Relaxed crystal structures

Sc3InO6 (Cmc21), relaxed in r2SCAN:
{"group": "Cmc2_1", "cell": {"a": 8.323, "b": 10.417, "c": 5.345}, "sites": [["Sc", "4a", 0, 0.0998, 0], ["Sc", "8b", 0.204, 0.385, 0.0553], ["In", "4a", 0, 0.338, 0.5716], ["O", "4a", 0, 0.2773, 0.2075], ["O", "4a", 0, 0.4792, 0.8837], ["O", "8b", 0.1635, 0.0215, 0.2684], ["O", "8b", 0.1662, 0.2351, 0.7851]]}

Sc3GaO6 (Cmc21), relaxed in r2SCAN:
{"group": "Cmc2_1", "cell": {"a": 8.285, "b": 10.419, "c": 5.117}, "sites": [["Sc", "4a", 0, 0.0995, 0], ["Sc", "8b", 0.1929, 0.3967, 0.0573], ["Ga", "4a", 0, 0.3038, 0.5798], ["O", "4a", 0, 0.2844, 0.227], ["O", "4a", 0, 0.4625, 0.7454], ["O", "8b", 0.1617, 0.0236, 0.2779], ["O", "8b", 0.1639, 0.2288, 0.7737]]}

Sc3AlO6 (Cmc21), relaxed in r2SCAN:
{"group": "Cmc2_1", "cell": {"a": 8.264, "b": 10.385, "c": 5.065}, "sites": [["Sc", "4a", 0, 0.1003, 0], ["Sc", "8b", 0.192, 0.3962, 0.0557], ["Al", "4a", 0, 0.3023, 0.585], ["O", "4a", 0, 0.2861, 0.2408], ["O", "4a", 0, 0.4574, 0.7289], ["O", "8b", 0.1618, 0.0227, 0.2779], ["O", "8b", 0.1595, 0.2305, 0.7632]]}
